Relaxed crystal structures

HgGe2Bi2 (P-3m1), relaxed in r2SCAN+rVV10:
{"group": "P-3m1", "cell": {"a": 4.213, "c": 10.194}, "sites": [["Hg", "1a", 0, 0, 0], ["Ge", "2c", 0, 0, 0.3808], ["Bi", "2d", "1/3", "2/3", 0.2542]]}

HgGe2Bi2 (I41/amd), relaxed in r2SCAN+rVV10:
{"group": "I4_1/amd", "origin": 1, "cell": {"a": 4.343, "c": 34.11}, "sites": [["Hg", "4a", 0, 0, 0], ["Bi", "8e", 0, 0, 0.1942], ["Ge", "8e", 0, 0, 0.3945]]}

HgGeBi2 (I-42d), relaxed in r2SCAN+rVV10:
{"group": "I-42d", "cell": {"a": 6.577, "c": 12.73}, "sites": [["Hg", "4a", 0, 0, 0], ["Ge", "4b", 0, 0, 0.5], ["Bi", "8d", 0.266, 0.25, 0.125]]}

HgGe2Bi2 (P-3m1), relaxed in r2SCAN+rVV10:
{"group": "P-3m1", "cell": {"a": 4.163, "c": 151.763}, "sites": [["Ge", "2d", "1/3", "2/3", 0.0025], ["Ge", "2d", "1/3", "2/3", 0.0187], ["Ge", "2c", 0, 0, 0.0237], ["Ge", "2c", 0, 0, 0.0399], ["Ge", "2d", "2/3", "1/3", 0.0449], ["Ge", "2d", "2/3", "1/3", 0.0611], ["Ge", "2d", "1/3", "2/3", 0.0661], ["Ge", "2d", "1/3", "2/3", 0.0823], ["Ge", "2c", 0, 0, 0.0874], ["Ge", "2c", 0, 0, 0.1035], ["Ge", "2d", "2/3", "1/3", 0.1086], ["Ge", "2d", "2/3", "1/3", 0.1248], ["Ge", "2d", "1/3", "2/3", 0.1298], ["Ge", "2d", "1/3", "2/3", 0.146], ["Ge", "2c", 0, 0, 0.1509], ["Ge", "2c", 0, 0, 0.167], ["Bi", "2d", "2/3", "1/3", 0.1756], ["Bi", "2c", 0, 0, 0.1959], ["Bi", "2d", "1/3", "2/3", 0.2076], ["Bi", "2d", "2/3", "1/3", 0.2264], ["Bi", "2c", 0, 0, 0.2381], ["Bi", "2d", "1/3", "2/3", 0.2568], ["Bi", "2d", "2/3", "1/3", 0.2686], ["Bi", "2c", 0, 0, 0.2871], ["Bi", "2d", "1/3", "2/3", 0.2989], ["Bi", "2d", "2/3", "1/3", 0.3169], ["Bi", "2c", 0, 0, 0.3289], ["Bi", "2d", "1/3", "2/3", 0.3459], ["Bi", "2d", "2/3", "1/3", 0.3585], ["Bi", "2c", 0, 0, 0.374], ["Bi", "2d", "1/3", "2/3", 0.3876], ["Bi", "2d", "2/3", "1/3", 0.4015], ["Hg", "2c", 0, 0, 0.4144], ["Hg", "2d", "1/3", "2/3", 0.4256], ["Hg", "2d", "2/3", "1/3", 0.4371], ["Hg", "2c", 0, 0, 0.4486], ["Hg", "2d", "1/3", "2/3", 0.46], ["Hg", "2d", "2/3", "1/3", 0.4714], ["Hg", "2c", 0, 0, 0.4828], ["Hg", "2d", "1/3", "2/3", 0.4943]]}

HgGe2Bi2 (Pm), relaxed in r2SCAN+rVV10:
{"group": "Pm", "cell": {"a": 7.965, "b": 4.192, "c": 69.145, "beta": 88.98}, "sites": [["Ge", "1a", 0.01, 0, 0], ["Ge", "1a", 0.4972, 0, 0.0005], ["Ge", "1a", 0.2491, 0, 0.0216], ["Ge", "1a", 0.7515, 0, 0.02], ["Ge", "1b", 0.2464, 0.5, 0.0411], ["Ge", "1b", 0.7476, 0.5, 0.0399], ["Ge", "1b", -0.0089, 0.5, 0.0612], ["Ge", "1b", 0.4965, 0.5, 0.0611], ["Ge", "1a", -0.0118, 0, 0.0808], ["Ge", "1a", 0.493, 0, 0.0807], ["Ge", "1a", 0.2377, 0, 0.1011], ["Ge", "1a", 0.7372, 0, 0.1017], ["Ge", "1b", 0.2345, 0.5, 0.1207], ["Ge", "1b", 0.7341, 0.5, 0.1212], ["Ge", "1b", -0.0174, 0.5, 0.1416], ["Ge", "1b", 0.4796, 0.5, 0.1416], ["Ge", "1a", -0.0204, 0, 0.1612], ["Ge", "1a", 0.4764, 0, 0.1612], ["Ge", "1a", 0.2246, 0, 0.1821], ["Ge", "1a", 0.725, 0, 0.1815], ["Ge", "1b", 0.2214, 0.5, 0.2018], ["Ge", "1b", 0.722, 0.5, 0.2011], ["Ge", "1b", -0.0347, 0.5, 0.2221], ["Ge", "1b", 0.4716, 0.5, 0.222], ["Ge", "1a", -0.0385, 0, 0.2417], ["Ge", "1a", 0.4692, 0, 0.2416], ["Ge", "1a", 0.2127, 0, 0.2614], ["Ge", "1a", 0.7115, 0, 0.2632], ["Ge", "1b", 0.2099, 0.5, 0.2807], ["Ge", "1b", 0.7085, 0.5, 0.2832], ["Ge", "1b", -0.0345, 0.5, 0.3023], ["Ge", "1b", 0.4463, 0.5, 0.3026], ["Bi", "1a", 0.0039, 0, 0.3275], ["Bi", "1a", 0.3959, 0, 0.3277], ["Bi", "1a", 0.6922, 0, 0.3674], ["Bi", "1b", 0.185, 0.5, 0.3684], ["Bi", "1a", 0.0092, 0, 0.3926], ["Bi", "1b", 0.5122, 0.5, 0.3915], ["Bi", "1a", 0.3132, 0, 0.429], ["Bi", "1b", 0.81, 0.5, 0.4293], ["Bi", "1a", 0.6338, 0, 0.4534], ["Bi", "1b", 0.1348, 0.5, 0.453], ["Bi", "1a", 0.9327, 0, 0.49], ["Bi", "1b", 0.4317, 0.5, 0.4901], ["Bi", "1a", 0.2553, 0, 0.5142], ["Bi", "1b", 0.7556, 0.5, 0.5141], ["Bi", "1a", 0.552, 0, 0.5508], ["Bi", "1b", 0.0517, 0.5, 0.5508], ["Bi", "1a", 0.8755, 0, 0.5749], ["Bi", "1b", 0.3756, 0.5, 0.5749], ["Bi", "1a", 0.1706, 0, 0.6115], ["Bi", "1b", 0.6704, 0.5, 0.6116], ["Bi", "1a", 0.4944, 0, 0.6357], ["Bi", "1b", -0.0055, 0.5, 0.6356], ["Bi", "1a", 0.7892, 0, 0.6722], ["Bi", "1b", 0.2889, 0.5, 0.6722], ["Bi", "1a", 0.1128, 0, 0.6964], ["Bi", "1b", 0.6126, 0.5, 0.6964], ["Bi", "1a", 0.4101, 0, 0.7325], ["Bi", "1b", 0.911, 0.5, 0.7323], ["Bi", "1a", 0.7336, 0, 0.7568], ["Bi", "1b", 0.232, 0.5, 0.757], ["Hg", "1a", 0.0405, 0, 0.7874], ["Hg", "1b", 0.5448, 0.5, 0.7868], ["Hg", "1a", 0.3602, 0, 0.8088], ["Hg", "1b", 0.8552, 0.5, 0.8096], ["Hg", "1a", 0.6722, 0, 0.832], ["Hg", "1b", 0.1784, 0.5, 0.8311], ["Hg", "1a", -0.0038, 0, 0.8527], ["Hg", "1b", 0.4891, 0.5, 0.8541], ["Hg", "1a", 0.3011, 0, 0.8761], ["Hg", "1b", 0.8186, 0.5, 0.8746], ["Hg", "1a", 0.6309, 0, 0.8955], ["Hg", "1b", 0.1225, 0.5, 0.8994], ["Hg", "1a", 0.926, 0, 0.9213], ["Hg", "1b", 0.4607, 0.5, 0.9191], ["Hg", "1a", 0.2591, 0, 0.9406], ["Hg", "1b", 0.7588, 0.5, 0.9449], ["Bi", "1b", 0.0592, 0.5, 0.9748], ["Bi", "1b", 0.4578, 0.5, 0.9753]]}

HgGe2Bi2 (Pm), relaxed in r2SCAN+rVV10:
{"group": "Pm", "cell": {"a": 5.522, "b": 4.15, "c": 101.764, "beta": 91.82}, "sites": [["Ge", "1a", 0, 0, 0], ["Ge", "1b", 0.2463, 0.5, 0.0001], ["Ge", "1b", 0.5134, 0.5, 0.0196], ["Ge", "1a", 0.7553, 0, 0.0195], ["Ge", "1a", 0.0234, 0, 0.0392], ["Ge", "1b", 0.2678, 0.5, 0.0392], ["Ge", "1b", 0.5344, 0.5, 0.0589], ["Ge", "1a", 0.7799, 0, 0.0589], ["Ge", "1a", 0.0459, 0, 0.0786], ["Ge", "1b", 0.2914, 0.5, 0.0786], ["Ge", "1b", 0.5575, 0.5, 0.0983], ["Ge", "1a", 0.803, 0, 0.0983], ["Ge", "1a", 0.069, 0, 0.118], ["Ge", "1b", 0.3146, 0.5, 0.118], ["Ge", "1b", 0.5806, 0.5, 0.1377], ["Ge", "1a", 0.8261, 0, 0.1377], ["Ge", "1a", 0.0921, 0, 0.1574], ["Ge", "1b", 0.3377, 0.5, 0.1574], ["Ge", "1b", 0.6037, 0.5, 0.1772], ["Ge", "1a", 0.8493, 0, 0.1771], ["Ge", "1a", 0.1153, 0, 0.1969], ["Ge", "1b", 0.3608, 0.5, 0.1969], ["Ge", "1b", 0.6269, 0.5, 0.2166], ["Ge", "1a", 0.8724, 0, 0.2166], ["Ge", "1a", 0.1385, 0, 0.2363], ["Ge", "1b", 0.3839, 0.5, 0.2363], ["Ge", "1b", 0.6505, 0.5, 0.256], ["Ge", "1a", 0.895, 0, 0.256], ["Ge", "1a", 0.1636, 0, 0.2756], ["Ge", "1b", 0.4049, 0.5, 0.2756], ["Ge", "1b", 0.6732, 0.5, 0.2951], ["Ge", "1a", 0.9184, 0, 0.2951], ["Bi", "1a", 1.1154, 0, 0.3205], ["Bi", "1b", 0.5068, 0.5, 0.3205], ["Bi", "1b", 0.6457, 0.5, 0.3551], ["Bi", "1a", 1.0329, 0, 0.3551], ["Bi", "1a", 0.1612, 0, 0.3855], ["Bi", "1b", 0.5574, 0.5, 0.3854], ["Bi", "1b", 0.6869, 0.5, 0.4176], ["Bi", "1a", 0.0761, 0, 0.4175], ["Bi", "1a", 0.2069, 0, 0.4488], ["Bi", "1b", 0.5996, 0.5, 0.4487], ["Bi", "1b", 0.7302, 0.5, 0.4803], ["Bi", "1a", 0.1214, 0, 0.4803], ["Bi", "1a", 0.2528, 0, 0.5117], ["Bi", "1b", 0.6443, 0.5, 0.5117], ["Bi", "1b", 0.7757, 0.5, 0.5432], ["Bi", "1a", 0.1673, 0, 0.5431], ["Bi", "1a", 0.2992, 0, 0.5747], ["Bi", "1b", 0.6906, 0.5, 0.5746], ["Bi", "1b", 0.8225, 0.5, 0.6061], ["Bi", "1a", 0.2142, 0, 0.606], ["Bi", "1a", 0.3466, 0, 0.6375], ["Bi", "1b", 0.7379, 0.5, 0.6375], ["Bi", "1b", -0.1299, 0.5, 0.6691], ["Bi", "1a", 0.263, 0, 0.6689], ["Bi", "1a", 0.397, 0, 0.7002], ["Bi", "1b", -0.2135, 0.5, 0.7002], ["Bi", "1b", -0.0782, 0.5, 0.7324], ["Bi", "1a", 0.3175, 0, 0.7321], ["Bi", "1a", 0.4475, 0, 0.7627], ["Bi", "1b", -0.1582, 0.5, 0.7628], ["Hg", "1b", 0.2519, 0.5, 0.7867], ["Hg", "1a", 0.6389, 0, 0.7949], ["Hg", "1b", -0.0695, 0.5, 0.8085], ["Hg", "1a", 0.2735, 0, 0.8183], ["Hg", "1b", 0.6007, 0.5, 0.8298], ["Hg", "1a", -0.0791, 0, 0.8419], ["Hg", "1b", 0.2689, 0.5, 0.8513], ["Hg", "1a", 0.573, 0, 0.8646], ["Hg", "1b", -0.0732, 0.5, 0.873], ["Hg", "1a", 0.2307, 0, 0.8862], ["Hg", "1b", 0.5765, 0.5, 0.8957], ["Hg", "1a", -0.1037, 0, 0.9076], ["Hg", "1b", 0.2173, 0.5, 0.9191], ["Hg", "1a", 0.5665, 0, 0.9288], ["Hg", "1b", 0.8451, 0.5, 0.944], ["Hg", "1a", 0.2325, 0, 0.95], ["Bi", "1b", 0.4119, 0.5, 0.9747], ["Bi", "1a", 0.8064, 0, 0.9746]]}

HgGe2Bi2 (P-1), relaxed in r2SCAN+rVV10:
{"group": "P-1", "cell": {"a": 8.027, "b": 7.895, "c": 42.856, "alpha": 87.74, "beta": 88.75, "gamma": 120.41}, "sites": [["Ge", "2i", -0.0094, -0.0118, 0.0287], ["Ge", "2i", 0.4907, -0.0121, 0.0287], ["Ge", "2i", -0.0081, 0.4907, 0.0286], ["Ge", "2i", 0.4919, 0.4903, 0.0286], ["Ge", "2i", 0.1537, 0.3179, 0.0468], ["Ge", "2i", 0.6534, 0.3172, 0.0468], ["Ge", "2i", 0.1537, 0.8185, 0.049], ["Ge", "2i", 0.6532, 0.8174, 0.049], ["Ge", "2i", 0.1367, 0.2973, 0.1035], ["Ge", "2i", 0.6363, 0.2954, 0.1034], ["Ge", "2i", 0.1367, 0.7976, 0.1071], ["Ge", "2i", 0.6353, 0.7951, 0.1072], ["Ge", "2i", 0.3027, 0.1342, 0.1246], ["Ge", "2i", 0.8024, 0.1315, 0.1243], ["Ge", "2i", 0.2938, 0.6175, 0.1253], ["Ge", "2i", 0.795, 0.6162, 0.1247], ["Bi", "2i", 0.3242, 0.1962, 0.1883], ["Bi", "2i", 0.8223, 0.1799, 0.188], ["Bi", "2i", 0.2336, 0.5252, 0.1888], ["Bi", "2i", 0.7433, 0.5168, 0.1881], ["Hg", "2i", 0.4471, 0.9506, 0.2486], ["Hg", "2i", 0.5241, 0.599, 0.253], ["Hg", "2i", 0.0867, 0.2617, 0.2632], ["Hg", "2i", 0.7715, 0.373, 0.2633], ["Hg", "2i", 0.1403, 0.6325, 0.2965], ["Hg", "2i", 1.0053, 0.8468, 0.2477], ["Hg", "2i", 0.388, 0.2185, 0.2989], ["Hg", "2i", 0.74, -0.087, 0.299], ["Bi", "2i", 0.3947, 0.5568, 0.3447], ["Bi", "2i", 0.7261, 0.2287, 0.3444], ["Bi", "2i", 0.0523, 0.8855, 0.3448], ["Bi", "2i", 0.711, 0.5409, 0.3833], ["Bi", "2i", 0.0443, 0.2113, 0.3817], ["Bi", "2i", 0.3818, 0.8799, 0.3814], ["Bi", "2i", 0.023, 0.5223, 0.4358], ["Bi", "2i", 0.3566, 0.1896, 0.436], ["Bi", "2i", 0.6896, 0.8576, 0.4358], ["Bi", "2i", 0.3451, 0.5102, 0.473], ["Bi", "2i", 0.6782, 0.1774, 0.4732], ["Bi", "2i", 0.0104, 0.8429, 0.4729]]}

Hg3Ge4 (P-3m1), relaxed in r2SCAN+rVV10:
{"group": "P-3m1", "cell": {"a": 3.969, "c": 25.256}, "sites": [["Ge", "2c", 0, 0, 0.0485], ["Ge", "2d", "1/3", "2/3", 0.0813], ["Ge", "2d", "1/3", "2/3", 0.1784], ["Ge", "2d", "2/3", "1/3", 0.2107], ["Hg", "2d", "2/3", "1/3", 0.3129], ["Hg", "2c", 0, 0, 0.3845], ["Hg", "2d", "1/3", "2/3", 0.4618]]}

HgGe2Bi2 (P21/m), relaxed in r2SCAN+rVV10:
{"group": "P2_1/m", "cell": {"a": 7.967, "b": 4.145, "c": 68.771, "beta": 88.99}, "sites": [["Ge", "2e", 0.2468, 0.25, 0.01], ["Ge", "2e", 0.7502, 0.25, 0.0099], ["Ge", "2e", -0.0048, 0.25, 0.031], ["Ge", "2e", 0.4956, 0.25, 0.0304], ["Ge", "2e", -0.0079, 0.75, 0.051], ["Ge", "2e", 0.4926, 0.75, 0.0502], ["Ge", "2e", 0.2424, 0.75, 0.0713], ["Ge", "2e", 0.7361, 0.75, 0.0713], ["Ge", "2e", 0.2401, 0.25, 0.0912], ["Ge", "2e", 0.7324, 0.25, 0.0913], ["Ge", "2e", -0.0164, 0.25, 0.1111], ["Ge", "2e", 0.4825, 0.25, 0.1128], ["Ge", "2e", -0.0192, 0.75, 0.1307], ["Ge", "2e", 0.4797, 0.75, 0.1331], ["Ge", "2e", 0.2175, 0.75, 0.1526], ["Ge", "2e", 0.7364, 0.75, 0.1524], ["Bi", "2e", 0.1679, 0.25, 0.1781], ["Bi", "2e", 0.7752, 0.25, 0.1779], ["Bi", "2e", 0.464, 0.25, 0.218], ["Bi", "2e", -0.0435, 0.75, 0.2191], ["Bi", "2e", 0.7784, 0.25, 0.2438], ["Bi", "2e", 0.2818, 0.75, 0.2426], ["Bi", "2e", 0.0865, 0.25, 0.2797], ["Bi", "2e", 0.5824, 0.75, 0.2801], ["Bi", "2e", 0.402, 0.25, 0.3052], ["Bi", "2e", 0.9031, 0.75, 0.3046], ["Bi", "2e", 0.716, 0.25, 0.3393], ["Bi", "2e", 0.2134, 0.75, 0.3395], ["Bi", "2e", 0.0282, 0.25, 0.366], ["Bi", "2e", 0.5287, 0.75, 0.3656], ["Bi", "2e", 0.3494, 0.25, 0.397], ["Bi", "2e", 0.8472, 0.75, 0.3972], ["Hg", "2e", 0.657, 0.25, 0.4209], ["Hg", "2e", 0.1574, 0.75, 0.4206], ["Hg", "2e", 0.9699, 0.25, 0.4428], ["Hg", "2e", 0.4685, 0.75, 0.4429], ["Hg", "2e", 0.2805, 0.25, 0.4655], ["Hg", "2e", 0.7806, 0.75, 0.4654], ["Hg", "2e", 0.5941, 0.25, 0.4884], ["Hg", "2e", 0.0935, 0.75, 0.4884]]}

Hg5Ge8Bi7 (P21/m), no spin, relaxed in r2SCAN+rVV10:
{"group": "P2_1/m", "cell": {"a": 7.946, "b": 4.167, "c": 68.435, "beta": 88.8}, "sites": [["Ge", "2e", 0.2465, 0.25, 0.01], ["Ge", "2e", 0.75, 0.25, 0.0099], ["Ge", "2e", -0.0057, 0.25, 0.0312], ["Ge", "2e", 0.4947, 0.25, 0.0305], ["Ge", "2e", -0.0093, 0.75, 0.0511], ["Ge", "2e", 0.4912, 0.75, 0.0503], ["Ge", "2e", 0.2403, 0.75, 0.0716], ["Ge", "2e", 0.734, 0.75, 0.0717], ["Ge", "2e", 0.2375, 0.25, 0.0915], ["Ge", "2e", 0.7297, 0.25, 0.0916], ["Ge", "2e", -0.0196, 0.25, 0.1115], ["Ge", "2e", 0.4792, 0.25, 0.1133], ["Ge", "2e", -0.0229, 0.75, 0.1311], ["Ge", "2e", 0.4759, 0.75, 0.1336], ["Ge", "2e", 0.2131, 0.75, 0.1532], ["Ge", "2e", 0.7321, 0.75, 0.153], ["Bi", "2e", 0.1628, 0.25, 0.1787], ["Bi", "2e", 0.7697, 0.25, 0.1786], ["Bi", "2e", 0.4577, 0.25, 0.2191], ["Bi", "2e", -0.0485, 0.75, 0.22], ["Bi", "2e", 0.7736, 0.25, 0.2446], ["Bi", "2e", 0.2766, 0.75, 0.2436], ["Bi", "2e", 0.0781, 0.25, 0.2815], ["Bi", "2e", 0.5754, 0.75, 0.2818], ["Bi", "2e", 0.3962, 0.25, 0.3064], ["Bi", "2e", 0.8974, 0.75, 0.3061], ["Bi", "2e", 0.7018, 0.25, 0.3428], ["Bi", "2e", 0.2007, 0.75, 0.3429], ["Bi", "2e", 0.0199, 0.25, 0.3679], ["Bi", "2e", 0.5207, 0.75, 0.3677], ["Hg", "2e", 0.3322, 0.25, 0.3983], ["Hg", "2e", 0.831, 0.75, 0.3985], ["Hg", "2e", 0.645, 0.25, 0.421], ["Hg", "2e", 0.1455, 0.75, 0.4208], ["Hg", "2e", 0.9619, 0.25, 0.4438], ["Hg", "2e", 0.4609, 0.75, 0.4439], ["Hg", "2e", 0.2771, 0.25, 0.4664], ["Hg", "2e", 0.7768, 0.75, 0.4662], ["Hg", "2e", 0.5925, 0.25, 0.4888], ["Hg", "2e", 0.0917, 0.75, 0.4887]]}

HgGe2Bi2 (P21/m), relaxed in r2SCAN+rVV10:
{"group": "P2_1/m", "cell": {"a": 7.921, "b": 4.169, "c": 69.634, "beta": 88.79}, "sites": [["Ge", "2e", 0.2465, 0.25, 0.0098], ["Ge", "2e", 0.7498, 0.25, 0.0097], ["Ge", "2e", -0.0059, 0.25, 0.0306], ["Ge", "2e", 0.4946, 0.25, 0.0301], ["Ge", "2e", -0.0097, 0.75, 0.0503], ["Ge", "2e", 0.4909, 0.75, 0.0495], ["Ge", "2e", 0.2398, 0.75, 0.0704], ["Ge", "2e", 0.7337, 0.75, 0.0705], ["Ge", "2e", 0.2367, 0.25, 0.0899], ["Ge", "2e", 0.7294, 0.25, 0.0901], ["Ge", "2e", -0.0201, 0.25, 0.1098], ["Ge", "2e", 0.4784, 0.25, 0.1114], ["Ge", "2e", -0.0234, 0.75, 0.1291], ["Ge", "2e", 0.4748, 0.75, 0.1313], ["Ge", "2e", 0.2129, 0.75, 0.1508], ["Ge", "2e", 0.7306, 0.75, 0.1505], ["Bi", "2e", 0.1619, 0.25, 0.1759], ["Bi", "2e", 0.7669, 0.25, 0.1756], ["Bi", "2e", 0.4556, 0.25, 0.2147], ["Bi", "2e", -0.0511, 0.75, 0.2157], ["Bi", "2e", 0.7705, 0.25, 0.2403], ["Bi", "2e", 0.2735, 0.75, 0.2392], ["Hg", "2e", 0.0847, 0.25, 0.2703], ["Hg", "2e", 0.5795, 0.75, 0.2709], ["Hg", "2e", 0.3927, 0.25, 0.2927], ["Hg", "2e", 0.8961, 0.75, 0.2922], ["Bi", "2e", 0.7082, 0.25, 0.3213], ["Bi", "2e", 0.208, 0.75, 0.3216], ["Bi", "2e", 0.0242, 0.25, 0.3469], ["Bi", "2e", 0.5269, 0.75, 0.3469], ["Hg", "2e", 0.3396, 0.25, 0.3757], ["Hg", "2e", 0.8399, 0.75, 0.3761], ["Hg", "2e", 0.6516, 0.25, 0.3976], ["Hg", "2e", 0.1534, 0.75, 0.3976], ["Bi", "2e", 0.9642, 0.25, 0.4276], ["Bi", "2e", 0.4636, 0.75, 0.4275], ["Bi", "2e", 0.2833, 0.25, 0.4524], ["Bi", "2e", 0.7834, 0.75, 0.4524], ["Bi", "2e", 0.5905, 0.25, 0.4878], ["Bi", "2e", 0.09, 0.75, 0.4877]]}

HgGe2Bi2 (P1), relaxed in r2SCAN+rVV10:
{"group": "P1", "cell": {"a": 8.015, "b": 7.894, "c": 43.167, "alpha": 88.31, "beta": 87.98, "gamma": 120.42}, "sites": [["Ge", "1a", -0.009, -0.012, 0.0284], ["Ge", "1a", 0.4905, -0.0131, 0.0286], ["Ge", "1a", -0.0083, 0.4896, 0.0285], ["Ge", "1a", 0.4919, 0.4894, 0.0288], ["Ge", "1a", 0.1522, 0.3172, 0.0467], ["Ge", "1a", 0.6521, 0.3164, 0.0467], ["Ge", "1a", 0.1516, 0.8177, 0.0487], ["Ge", "1a", 0.6526, 0.8175, 0.0487], ["Ge", "1a", 0.132, 0.2982, 0.1029], ["Ge", "1a", 0.6315, 0.2958, 0.103], ["Ge", "1a", 0.1304, 0.7977, 0.1065], ["Ge", "1a", 0.6313, 0.7964, 0.1065], ["Ge", "1a", 0.296, 0.1344, 0.1238], ["Ge", "1a", 0.7964, 0.1326, 0.1237], ["Ge", "1a", 0.2885, 0.6199, 0.1242], ["Ge", "1a", 0.7877, 0.6163, 0.1245], ["Ge", "1a", 0.0136, 0.0108, 0.9714], ["Ge", "1a", 0.5127, 0.0102, 0.9715], ["Ge", "1a", 0.0111, 0.507, 0.9717], ["Ge", "1a", 0.5118, 0.5077, 0.9722], ["Ge", "1a", 0.8505, 0.6798, 0.9538], ["Ge", "1a", 0.3512, 0.6794, 0.9538], ["Ge", "1a", 0.8512, 0.1796, 0.9512], ["Ge", "1a", 0.353, 0.1821, 0.9513], ["Ge", "1a", 0.8709, 0.6993, 0.8976], ["Ge", "1a", 0.3709, 0.6992, 0.8977], ["Ge", "1a", 0.8722, 0.1996, 0.8933], ["Ge", "1a", 0.3746, 0.204, 0.8935], ["Ge", "1a", 0.7056, 0.8613, 0.8765], ["Ge", "1a", 0.2076, 0.8654, 0.8777], ["Ge", "1a", 0.7175, 0.3807, 0.8752], ["Ge", "1a", 0.2147, 0.3805, 0.8753], ["Bi", "1a", 0.3066, 0.1917, 0.187], ["Bi", "1a", 0.8177, 0.1862, 0.187], ["Bi", "1a", 0.2303, 0.5313, 0.1872], ["Bi", "1a", 0.7263, 0.5134, 0.1875], ["Hg", "1a", 0.422, 0.918, 0.2378], ["Hg", "1a", 0.513, 0.5754, 0.2568], ["Hg", "1a", 0.0739, 0.2389, 0.2573], ["Hg", "1a", 0.749, 0.3539, 0.2636], ["Hg", "1a", -0.0177, 0.8131, 0.2492], ["Hg", "1a", 0.1659, 0.6063, 0.2945], ["Hg", "1a", 0.3229, 0.1197, 0.2949], ["Hg", "1a", 0.6949, 0.9557, 0.2952], ["Hg", "1a", 0.3719, 0.8699, 0.3518], ["Hg", "1a", 0.4744, 0.5365, 0.3324], ["Hg", "1a", 0.0384, 0.2091, 0.3436], ["Hg", "1a", 0.7087, 0.3123, 0.3364], ["Hg", "1a", 0.9369, 0.7755, 0.33], ["Hg", "1a", 0.0181, 0.5232, 0.3832], ["Hg", "1a", 0.347, 0.1954, 0.3833], ["Hg", "1a", 0.6997, 0.8523, 0.3823], ["Bi", "1a", 0.3348, 0.5087, 0.4279], ["Bi", "1a", 0.6676, 0.1766, 0.4275], ["Bi", "1a", -0.0011, 0.8408, 0.4281], ["Bi", "1a", 0.6512, 0.4936, 0.4654], ["Bi", "1a", -0.0153, 0.1634, 0.4649], ["Bi", "1a", 0.3204, 0.8302, 0.4651], ["Bi", "1a", -0.0377, 0.4783, 0.5185], ["Bi", "1a", 0.2943, 0.1433, 0.5185], ["Bi", "1a", 0.6271, 0.8115, 0.5185], ["Bi", "1a", 0.2801, 0.4646, 0.5553], ["Bi", "1a", 0.6135, 0.1321, 0.5554], ["Bi", "1a", -0.0535, 0.798, 0.5553], ["Bi", "1a", 0.5878, 0.4469, 0.6096], ["Bi", "1a", 0.2546, 0.7789, 0.6095], ["Bi", "1a", 0.9222, 0.1139, 0.6095], ["Bi", "1a", 0.9062, 0.4336, 0.6463], ["Bi", "1a", 0.5743, 0.768, 0.6464], ["Bi", "1a", 0.2406, 0.0999, 0.6463], ["Bi", "1a", 0.2162, 0.4107, 0.7], ["Bi", "1a", 0.8741, 0.7496, 0.7025], ["Bi", "1a", 0.553, 0.0868, 0.7023], ["Bi", "1a", 0.5271, 0.4011, 0.7395], ["Bi", "1a", 0.1998, 0.7306, 0.7363], ["Bi", "1a", 0.8726, 0.0769, 0.7395], ["Bi", "1a", 0.6834, 0.7964, 0.8132], ["Bi", "1a", 0.1994, 0.8202, 0.8146], ["Bi", "1a", 0.7886, 0.4812, 0.8122], ["Bi", "1a", 0.266, 0.4757, 0.8123]]}

HgGe2Bi2 (P-3m1), relaxed in r2SCAN+rVV10:
{"group": "P-3m1", "cell": {"a": 4.224, "c": 10.522}, "sites": [["Hg", "1a", 0, 0, 0], ["Ge", "2c", 0, 0, 0.2407], ["Bi", "2d", "1/3", "2/3", 0.3612]]}
